Relaxed structures: Fm-3m CeO2(110) on Cmcm La3TaO7(001)

2 cells of CeO2(110) on 1 of La3TaO7(001), with [1-12] along [1-10]; the film is strained by +3.0% and −1.8% in the plane and +0.2% along its normal. The learned potential PET-MAD placed the film on the substrate, for up to three pairs of terminations. DFT then relaxed up to 6 Å on each side of the interface, with the rest of the substrate held and the rest of the film rigid, and the same atoms of each slab alone.

The interface (20 Ce, 15 La, 75 O and 5 Ta atoms), relaxed in r2SCAN+rVV10:
115
Lattice="6.7355 0 0 2.5273 6.2433 0 0 0 50.4" pbc="T T F"
La 3.519 0.588 7.035
O 1.303 1.067 6.992
O 4.942 2.657 6.96
La 7.394 3.206 7.043
O 7.79 5.439 6.995
O 2.672 3.551 8.526
O 4.972 5.099 8.524
La 2.635 6.086 8.728
Ta 4.609 3.154 8.793
O 4.149 1.249 9.159
O 6.547 2.858 9.164
O 1.314 0.623 10.735
O 8.193 5.261 10.73
La 1.709 2.925 10.776
O 4.334 3.562 10.766
La 5.91 5.756 10.777
O 4.259 1.185 12.414
O 6.566 2.741 12.414
La 0 0 12.68
Ta 4.631 3.122 12.68
O 2.697 3.503 12.947
O 5.004 5.058 12.947
La 3.373 0.456 14.618
O 1.095 0.97 14.618
O 4.904 2.717 14.618
La 7.574 3.288 14.618
O 7.953 5.592 14.618
O 2.697 3.503 16.288
O 5.004 5.058 16.288
La 0 0 16.555
Ta 4.631 3.122 16.555
O 4.259 1.185 16.822
O 6.566 2.741 16.822
O 1.31 0.651 18.492
La 1.688 2.955 18.492
O 4.358 3.527 18.492
O 8.168 5.273 18.492
La 5.89 5.787 18.492
O 4.257 1.211 20.187
O 6.543 2.752 20.187
La 2.536 6.231 20.383
Ta 4.615 3.146 20.505
O 2.676 3.523 20.68
O 4.993 5.085 20.68
La 3.397 0.467 22.323
O 1.124 0.956 22.299
La 7.556 3.269 22.324
O 7.955 5.561 22.299
O 4.82 2.842 22.456
O 2.683 3.578 24.161
O 4.938 5.098 24.161
La 2.548 6.212 24.165
O 4.415 1.069 24.421
O 6.614 2.552 24.421
Ta 4.612 3.15 24.586
O 1.282 0.784 26.152
O 3.553 2.478 26.243
Ce 1.269 3.089 26.175
O 5.634 3.881 26.243
O 8.055 5.349 26.153
Ce 5.923 6.227 26.174
O 4.534 0.756 28.091
O 6.858 2.321 28.091
Ce 2.536 6.229 28.121
Ce 4.629 3.124 28.166
O 2.41 3.908 28.155
O 4.733 5.474 28.155
O 1.147 0.778 30.041
Ce 1.267 3.116 30.041
O 8.111 5.472 30.041
Ce 5.897 6.237 30.041
O 3.478 2.325 30.054
O 5.803 3.891 30.053
O 4.527 0.773 31.964
O 6.846 2.336 31.965
Ce 4.634 3.115 31.964
O 2.423 3.895 31.964
O 4.742 5.458 31.965
Ce 2.53 6.237 31.964
O 1.159 0.773 33.886
O 3.478 2.336 33.887
Ce 1.266 3.115 33.886
O 5.79 3.895 33.886
O 8.109 5.458 33.887
Ce 5.897 6.237 33.886
O 4.527 0.773 35.808
O 6.846 2.336 35.809
Ce 4.634 3.115 35.808
O 2.423 3.895 35.808
O 4.742 5.458 35.809
Ce 2.53 6.237 35.808
O 1.159 0.773 37.73
O 3.478 2.336 37.731
Ce 1.266 3.115 37.73
O 5.79 3.895 37.73
O 8.109 5.458 37.731
Ce 5.897 6.237 37.73
O 4.533 0.776 39.641
O 6.846 2.336 39.643
Ce 4.633 3.116 39.588
O 2.429 3.898 39.641
O 4.742 5.457 39.643
Ce 2.529 6.238 39.588
O 1.154 0.767 41.554
O 3.478 2.334 41.558
O 5.786 3.889 41.554
O 8.11 5.456 41.558
Ce 1.265 3.113 41.674
Ce 5.896 6.234 41.674
Ce 4.633 3.116 43.298
Ce 2.529 6.238 43.298
O 4.603 0.824 43.446
O 6.776 2.287 43.44
O 2.499 3.946 43.446
O 4.672 5.409 43.44

The strained slab of Fm-3m CeO2(110) alone (20 Ce and 40 O atoms), relaxed in r2SCAN+rVV10:
60
Lattice="6.7355 0 0 2.5273 6.2433 0 0 0 30.24" pbc="T T F"
O 1.228 0.821 6.513
O 3.402 2.286 6.512
O 5.859 3.943 6.513
O 8.034 5.408 6.512
Ce 1.263 3.116 6.661
Ce 5.894 6.237 6.661
Ce 4.631 3.116 8.301
Ce 2.527 6.237 8.301
O 4.521 0.772 8.404
O 6.845 2.339 8.404
O 2.417 3.894 8.404
O 4.741 5.46 8.404
O 1.157 0.776 10.319
O 3.471 2.335 10.319
O 5.788 3.897 10.319
O 8.102 5.457 10.319
Ce 1.262 3.117 10.354
Ce 5.894 6.238 10.354
O 4.522 0.775 12.236
O 6.841 2.339 12.236
Ce 4.629 3.118 12.236
O 2.418 3.897 12.236
O 4.737 5.46 12.236
Ce 2.525 6.239 12.236
O 1.155 0.775 14.158
O 3.474 2.339 14.158
Ce 1.262 3.118 14.158
O 5.786 3.897 14.158
O 8.105 5.46 14.158
Ce 5.893 6.239 14.158
O 4.522 0.775 16.08
O 6.841 2.339 16.08
Ce 4.629 3.118 16.08
O 2.418 3.897 16.08
O 4.737 5.46 16.08
Ce 2.525 6.239 16.08
O 1.155 0.775 18.002
O 3.474 2.339 18.002
Ce 1.262 3.118 18.002
O 5.786 3.897 18.002
O 8.105 5.46 18.002
Ce 5.893 6.239 18.002
O 4.529 0.779 19.913
O 6.842 2.338 19.915
Ce 4.629 3.119 19.859
O 2.425 3.901 19.913
O 4.738 5.46 19.915
Ce 9.261 6.24 19.859
O 1.15 0.769 21.825
O 3.474 2.337 21.829
O 5.782 3.891 21.825
O 8.105 5.458 21.829
Ce 1.26 3.115 21.945
Ce 5.892 6.237 21.945
Ce 4.629 3.118 23.57
Ce 9.26 6.24 23.57
O 4.599 0.827 23.718
O 6.772 2.289 23.711
O 2.495 3.949 23.718
O 4.668 5.411 23.711

The interface (20 Ce, 15 La, 75 O and 5 Ta atoms), relaxed in r2SCAN+rVV10:
115
Lattice="6.7355 0 0 2.5273 6.2433 0 0 0 50.4" pbc="T T F"
O 4.205 1.31 6.748
O 6.467 2.835 6.759
La 2.646 6.072 7.05
Ta 4.634 3.112 7.161
O 2.695 3.694 7.176
O 4.831 5.125 7.183
La 3.385 0.312 8.771
O 1.088 0.894 8.849
La 7.707 3.225 8.773
O 8.033 5.574 8.843
O 4.884 2.718 8.968
O 2.713 3.517 10.614
O 4.992 5.045 10.609
Ta 4.653 3.091 10.913
La 2.553 6.205 10.859
O 4.268 1.169 11.117
O 6.578 2.725 11.111
O 1.31 0.651 12.799
La 1.688 2.955 12.799
O 4.358 3.527 12.799
O 8.168 5.273 12.799
La 5.89 5.787 12.799
O 4.259 1.185 14.47
O 6.566 2.741 14.47
La 0 0 14.736
Ta 4.631 3.122 14.736
O 2.697 3.503 15.003
O 5.004 5.058 15.003
La 3.373 0.456 16.674
O 1.095 0.97 16.674
O 4.904 2.717 16.674
La 7.574 3.288 16.674
O 7.953 5.592 16.674
O 2.697 3.503 18.344
O 5.004 5.058 18.344
La 0 0 18.611
Ta 4.631 3.122 18.611
O 4.259 1.185 18.878
O 6.566 2.741 18.878
La 1.714 2.941 20.539
O 4.356 3.531 20.545
La 5.894 5.758 20.539
O 1.315 0.639 20.551
O 8.177 5.264 20.55
O 4.24 1.187 22.215
O 6.571 2.756 22.217
Ta 4.647 3.098 22.519
La 2.565 6.188 22.469
O 2.686 3.518 22.751
O 4.997 5.072 22.753
La 3.386 0.421 24.414
O 1.074 0.928 24.447
O 4.879 2.748 24.41
La 7.602 3.263 24.414
O 8.001 5.597 24.447
Ce 6.703 0.048 26.342
O 2.432 3.858 26.33
O 4.774 5.436 26.329
O 4.461 0.911 26.523
O 6.743 2.449 26.522
Ce 4.572 3.209 26.638
Ce 3.344 0.052 28.338
O 1.148 0.789 28.278
Ce 7.96 3.163 28.339
O 8.102 5.476 28.279
O 3.41 2.416 28.448
O 5.744 3.989 28.448
Ce 6.708 0.04 30.258
O 4.507 0.805 30.265
O 6.823 2.367 30.265
Ce 4.596 3.174 30.328
O 2.374 3.969 30.301
O 4.69 5.53 30.3
Ce 3.336 0.046 32.2
O 1.125 0.825 32.2
O 3.444 2.388 32.2
Ce 7.967 3.167 32.2
O 5.756 3.947 32.2
O 8.075 5.51 32.2
Ce 6.704 0.046 34.122
O 4.493 0.825 34.122
O 6.812 2.388 34.122
Ce 4.6 3.167 34.122
O 2.389 3.947 34.122
O 4.708 5.51 34.122
Ce 3.336 0.046 36.044
O 1.125 0.825 36.044
O 3.444 2.388 36.044
Ce 7.967 3.167 36.044
O 5.756 3.947 36.044
O 8.075 5.51 36.044
Ce 6.704 0.046 37.965
O 4.493 0.825 37.965
O 6.812 2.388 37.966
Ce 4.6 3.167 37.965
O 2.389 3.947 37.965
O 4.708 5.51 37.966
Ce 3.336 0.047 39.823
Ce 7.967 3.169 39.823
O 1.132 0.829 39.877
O 3.445 2.388 39.878
O 5.763 3.95 39.877
O 8.076 5.51 39.878
O 4.488 0.819 41.789
O 6.812 2.386 41.793
O 2.384 3.941 41.789
O 4.708 5.508 41.793
Ce 6.703 0.043 41.909
Ce 4.599 3.165 41.909
Ce 3.335 0.047 43.534
Ce 7.967 3.168 43.534
O 1.202 0.877 43.682
O 3.374 2.339 43.675
O 5.833 3.998 43.682
O 8.006 5.461 43.675
